Relaxed structures: P4/nmm CaHCl(001) on Fm-3m Rb2S(110)

6 cells of CaHCl(001) on 2 of Rb2S(110), with [100] along [001]; the film is strained by +1.3% and −4.5% in the plane and +2.5% along its normal. The learned potential PET-MAD placed the film on the substrate, for up to three pairs of terminations. DFT then relaxed up to 6 Å on each side of the interface, with the rest of the substrate held and the rest of the film rigid, and the same atoms of each slab alone.

The interface (36 Ca, 36 Cl, 36 H, 28 Rb and 14 S atoms), relaxed in r2SCAN+rVV10:
150
Lattice="0 7.7169 0 -10.9133 0 0 0 0 51.84" pbc="T T F"
Rb -8.189 1.824 6.664
Rb -2.733 1.824 6.664
Rb -8.188 5.889 6.664
Rb -2.732 5.889 6.664
S -5.465 7.713 6.896
S -0.009 7.713 6.896
S -8.192 3.857 9.341
S -2.735 3.857 9.341
Rb -5.46 1.948 9.487
Rb -0.003 1.948 9.487
Rb -5.461 5.764 9.492
Rb -0.005 5.764 9.492
S -5.457 0 12.172
S 0 0 12.172
Rb -8.185 1.929 12.172
Rb -2.728 1.929 12.172
Rb -8.185 5.788 12.172
Rb -2.728 5.788 12.172
Rb -5.457 1.929 14.901
Rb 0 1.929 14.901
S -8.185 3.858 14.901
S -2.728 3.858 14.901
Rb -5.457 5.788 14.901
Rb 0 5.788 14.901
S -5.457 0 17.629
S 0 0 17.629
Rb -8.185 1.929 17.629
Rb -2.728 1.929 17.629
Rb -8.185 5.788 17.629
Rb -2.728 5.788 17.629
Rb -5.443 5.768 20.346
Rb -5.442 1.929 20.353
Rb -0.022 1.928 20.356
S -8.19 3.849 20.364
Rb -0.022 5.77 20.351
S -2.732 3.849 20.466
Rb -8.188 1.817 22.986
Rb -8.189 5.871 22.986
S -10.894 7.7 23.027
S -5.485 7.699 23.016
Rb -2.735 1.828 23.183
Rb -2.734 5.854 23.183
Cl -8.204 1.94 26.23
Cl -8.204 5.663 26.226
Cl -4.513 1.949 26.26
Cl -0.986 1.949 26.26
Cl -4.514 5.657 26.254
Cl -0.985 5.656 26.254
Ca -10.057 7.661 27.241
Ca -6.353 7.661 27.248
Ca -10.049 3.801 27.44
Ca -6.361 3.801 27.442
Ca -2.749 7.661 27.434
Ca -2.749 3.802 27.517
H -8.206 7.659 28.62
H -10.031 1.856 28.689
H -6.38 1.856 28.691
H -8.206 3.802 28.729
H -10.031 5.747 28.688
H -6.38 5.748 28.69
H -4.591 7.659 28.692
H -0.906 7.659 28.689
H -2.749 1.854 28.764
H -4.579 3.802 28.783
H -0.919 3.802 28.782
H -2.749 5.75 28.762
Ca -8.206 1.854 30.012
Ca -8.206 5.748 30.012
Ca -4.579 1.863 30.066
Ca -0.918 1.863 30.065
Ca -4.579 5.74 30.067
Ca -0.918 5.74 30.065
Cl -10.024 3.801 31.133
Cl -6.386 3.801 31.133
Cl -2.749 3.801 31.133
Cl -10.024 7.66 31.133
Cl -6.386 7.66 31.133
Cl -2.749 7.66 31.133
Cl -8.203 1.873 33.245
Cl -4.565 1.873 33.245
Cl -0.928 1.873 33.245
Cl -8.203 5.731 33.245
Cl -4.565 5.731 33.245
Cl -0.928 5.731 33.245
Ca -10.022 3.802 34.333
Ca -6.384 3.802 34.333
Ca -2.747 3.802 34.333
Ca -10.022 7.66 34.333
Ca -6.384 7.66 34.333
Ca -2.747 7.66 34.333
H -10.025 1.874 35.674
H -6.387 1.874 35.674
H -2.749 1.874 35.674
H -8.202 3.8 35.678
H -4.564 3.8 35.678
H -0.927 3.8 35.678
H -10.025 5.732 35.674
H -6.387 5.732 35.674
H -2.749 5.732 35.674
H -8.202 7.658 35.678
H -4.564 7.658 35.678
H -0.927 7.658 35.678
Ca -8.205 1.872 37.019
Ca -4.567 1.872 37.019
Ca -0.93 1.872 37.019
Ca -8.205 5.73 37.019
Ca -4.567 5.73 37.019
Ca -0.93 5.73 37.019
Cl -10.024 3.801 38.108
Cl -6.386 3.801 38.108
Cl -2.749 3.801 38.108
Cl -10.024 7.66 38.108
Cl -6.386 7.66 38.108
Cl -2.749 7.66 38.108
Cl -8.203 1.873 40.22
Cl -4.565 1.873 40.22
Cl -0.928 1.873 40.22
Cl -8.203 5.731 40.22
Cl -4.565 5.731 40.22
Cl -0.928 5.731 40.22
Ca -10.027 3.803 41.305
Ca -6.389 3.803 41.305
Ca -2.752 3.803 41.305
Ca -10.027 7.662 41.305
Ca -6.389 7.662 41.305
Ca -2.752 7.662 41.305
H -10.025 1.877 42.64
H -6.388 1.877 42.64
H -2.75 1.877 42.64
H -8.208 3.803 42.644
H -4.57 3.803 42.644
H -0.932 3.803 42.644
H -10.025 5.735 42.64
H -6.388 5.735 42.64
H -2.75 5.735 42.64
H -8.208 7.661 42.644
H -4.57 7.661 42.644
H -0.932 7.661 42.644
Ca -8.205 1.877 43.967
Ca -4.568 1.877 43.967
Ca -0.93 1.877 43.967
Ca -8.205 5.735 43.967
Ca -4.568 5.735 43.967
Ca -0.93 5.735 43.967
Cl -10.025 3.809 45.142
Cl -6.387 3.809 45.142
Cl -2.75 3.809 45.142
Cl -10.025 7.667 45.142
Cl -6.387 7.667 45.142
Cl -2.75 7.667 45.142

The strained slab of P4/nmm CaHCl(001) alone (36 Ca, 36 Cl and 36 H atoms), relaxed in r2SCAN+rVV10:
108
Lattice="0 7.7169 0 -10.9133 0 0 0 0 32" pbc="T T F"
Cl -8.209 1.872 6.537
Cl -4.569 1.871 6.534
Cl -0.931 1.873 6.535
Cl -8.209 5.729 6.537
Cl -4.571 5.727 6.535
Cl -0.933 5.731 6.536
Ca -10.025 3.798 7.712
Ca -6.387 3.8 7.708
Ca -2.75 3.799 7.708
Ca -10.025 7.656 7.71
Ca -6.388 7.659 7.708
Ca -2.749 7.656 7.708
H -10.027 1.867 9.037
H -6.389 1.868 9.033
H -2.749 1.867 9.034
H -8.207 3.798 9.036
H -4.57 3.798 9.039
H -0.932 3.799 9.039
H -10.025 5.726 9.037
H -6.389 5.724 9.035
H -2.751 5.725 9.035
H -8.208 7.657 9.037
H -4.569 7.657 9.037
H -0.931 7.656 9.038
Ca -8.206 1.869 10.37
Ca -4.569 1.868 10.366
Ca -0.93 1.868 10.371
Ca -8.205 5.726 10.371
Ca -4.568 5.726 10.369
Ca -0.931 5.726 10.37
Cl -10.026 3.794 11.456
Cl -6.388 3.794 11.456
Cl -2.751 3.794 11.456
Cl -10.026 7.653 11.456
Cl -6.388 7.653 11.456
Cl -2.751 7.653 11.456
Cl -8.205 1.866 13.568
Cl -4.567 1.866 13.568
Cl -0.929 1.866 13.568
Cl -8.205 5.724 13.568
Cl -4.567 5.724 13.568
Cl -0.929 5.724 13.568
Ca -10.024 3.795 14.656
Ca -6.386 3.795 14.656
Ca -2.748 3.795 14.656
Ca -10.024 7.653 14.656
Ca -6.386 7.653 14.656
Ca -2.748 7.653 14.656
H -10.027 1.867 15.998
H -6.389 1.867 15.998
H -2.751 1.867 15.998
H -8.204 3.792 16.001
H -4.566 3.792 16.001
H -0.928 3.792 16.001
H -10.027 5.725 15.998
H -6.389 5.725 15.998
H -2.751 5.725 15.998
H -8.204 7.651 16.001
H -4.566 7.651 16.001
H -0.928 7.651 16.001
Ca -8.207 1.865 17.342
Ca -4.569 1.865 17.342
Ca -0.931 1.865 17.342
Ca -8.207 5.723 17.342
Ca -4.569 5.723 17.342
Ca -0.931 5.723 17.342
Cl -10.026 3.794 18.431
Cl -6.388 3.794 18.431
Cl -2.751 3.794 18.431
Cl -10.026 7.653 18.431
Cl -6.388 7.653 18.431
Cl -2.751 7.653 18.431
Cl -8.205 1.866 20.544
Cl -4.567 1.866 20.544
Cl -0.929 1.866 20.544
Cl -8.205 5.724 20.544
Cl -4.567 5.724 20.544
Cl -0.929 5.724 20.544
Ca -10.029 3.796 21.629
Ca -6.391 3.796 21.629
Ca -2.753 3.796 21.629
Ca -10.029 7.655 21.629
Ca -6.391 7.655 21.629
Ca -2.753 7.655 21.629
H -10.027 1.869 22.963
H -6.389 1.869 22.963
H -2.751 1.869 22.963
H -8.21 3.796 22.967
H -4.572 3.796 22.967
H -0.934 3.796 22.967
H -10.027 5.728 22.963
H -6.389 5.728 22.963
H -2.751 5.728 22.963
H -8.21 7.654 22.967
H -4.572 7.654 22.967
H -0.934 7.654 22.967
Ca -8.207 1.869 24.29
Ca -4.569 1.869 24.29
Ca -0.932 1.869 24.29
Ca -8.207 5.728 24.29
Ca -4.569 5.728 24.29
Ca -0.932 5.728 24.29
Cl -10.027 3.802 25.466
Cl -6.389 3.802 25.466
Cl -2.751 3.802 25.466
Cl -10.027 7.66 25.466
Cl -6.389 7.66 25.466
Cl -2.751 7.66 25.466
